Relaxed structures: CaFI on SnS2

In the stack, the two sheets are strained by up to about 3% to share a cell.

The stack (Ca22F22I22S32Sn16), relaxed in r2SCAN+rVV10:
114
Lattice="12.8971 0 0 3.9209 13.9587 0 0 0 26.4178" pbc="T T F"
S 10.911 0.588 6.987
S 1.484 1.459 6.988
S 4.954 2.328 6.989
S 8.422 3.2 6.987
S 11.891 4.069 6.984
S 2.462 4.943 6.981
S 5.93 5.816 6.98
S 9.399 6.693 6.979
S 12.871 7.568 6.978
S 3.445 8.44 6.978
S 6.915 9.31 6.977
S 10.384 10.181 6.976
S 13.853 11.051 6.975
S 4.423 11.927 6.977
S 7.892 12.802 6.981
S 11.361 13.675 6.984
Sn 3.47 0.871 8.474
Sn 6.94 1.744 8.476
Sn 10.408 2.618 8.476
Sn 0.98 3.491 8.473
Sn 4.449 4.363 8.47
Sn 7.918 5.237 8.466
Sn 11.386 6.11 8.463
Sn 1.96 6.983 8.46
Sn 5.43 7.853 8.462
Sn 8.901 8.725 8.463
Sn 12.369 9.595 8.464
Sn 2.941 10.468 8.464
Sn 6.41 11.34 8.463
Sn 9.88 12.212 8.462
Sn 13.35 13.084 8.463
Sn 3.923 13.957 8.468
S 13.368 5.534 9.943
S 3.938 6.403 9.945
S 7.405 7.272 9.948
S 4.939 9.888 9.949
S 8.408 10.756 9.943
S 11.876 11.626 9.941
S 15.338 12.494 9.944
S 5.455 0.281 9.96
S 8.925 1.158 9.965
S 12.397 2.031 9.964
S 2.97 2.909 9.962
S 6.439 3.785 9.955
S 9.907 4.661 9.951
S 10.882 8.143 9.954
S 14.358 9.015 9.953
S 5.908 13.369 9.953
I 2.248 0.811 13.61
I 6.121 2.071 13.606
I 9.995 3.334 13.612
I 13.875 4.602 13.619
I 4.858 5.875 13.619
I 8.731 7.147 13.61
I 12.595 8.416 13.604
I 3.559 9.685 13.609
I 7.428 10.958 13.62
I 11.306 12.232 13.626
I 15.189 13.505 13.621
Ca 8.696 0.805 15.257
Ca 12.568 2.073 15.257
Ca 3.544 3.34 15.256
Ca 7.42 4.61 15.256
Ca 11.295 5.878 15.256
Ca 2.271 7.148 15.258
Ca 6.144 8.418 15.257
Ca 10.017 9.686 15.258
Ca 13.891 10.956 15.257
Ca 4.868 12.225 15.257
Ca 8.744 13.496 15.257
F 0.311 0.17 16.502
F 6.758 0.171 16.504
F 4.183 1.437 16.501
F 10.631 1.438 16.503
F 1.61 2.707 16.504
F 8.057 2.708 16.503
F 5.483 3.976 16.501
F 11.93 3.977 16.502
F 2.909 5.244 16.503
F 9.357 5.244 16.501
F 6.785 6.516 16.502
F 13.232 6.516 16.5
F 4.207 7.781 16.501
F 10.657 7.781 16.501
F 8.08 9.054 16.5
F 14.528 9.055 16.501
F 5.502 10.319 16.501
F 11.953 10.319 16.499
F 9.377 11.59 16.501
F 15.827 11.591 16.498
F 6.804 12.86 16.501
F 13.253 12.859 16.501
Ca 2.247 0.804 17.745
Ca 6.119 2.073 17.746
Ca 9.993 3.341 17.746
Ca 13.869 4.611 17.745
Ca 4.847 5.878 17.745
Ca 8.72 7.148 17.746
Ca 12.592 8.418 17.747
Ca 3.568 9.687 17.746
Ca 7.442 10.957 17.745
Ca 11.316 12.225 17.745
Ca 15.192 13.495 17.745
I 8.695 0.804 19.39
I 12.569 2.073 19.39
I 3.546 3.342 19.391
I 7.419 4.611 19.39
I 11.293 5.88 19.39
I 2.27 7.149 19.39
I 6.144 8.418 19.39
I 10.018 9.687 19.39
I 13.892 10.956 19.39
I 4.868 12.225 19.39
I 8.742 13.493 19.39
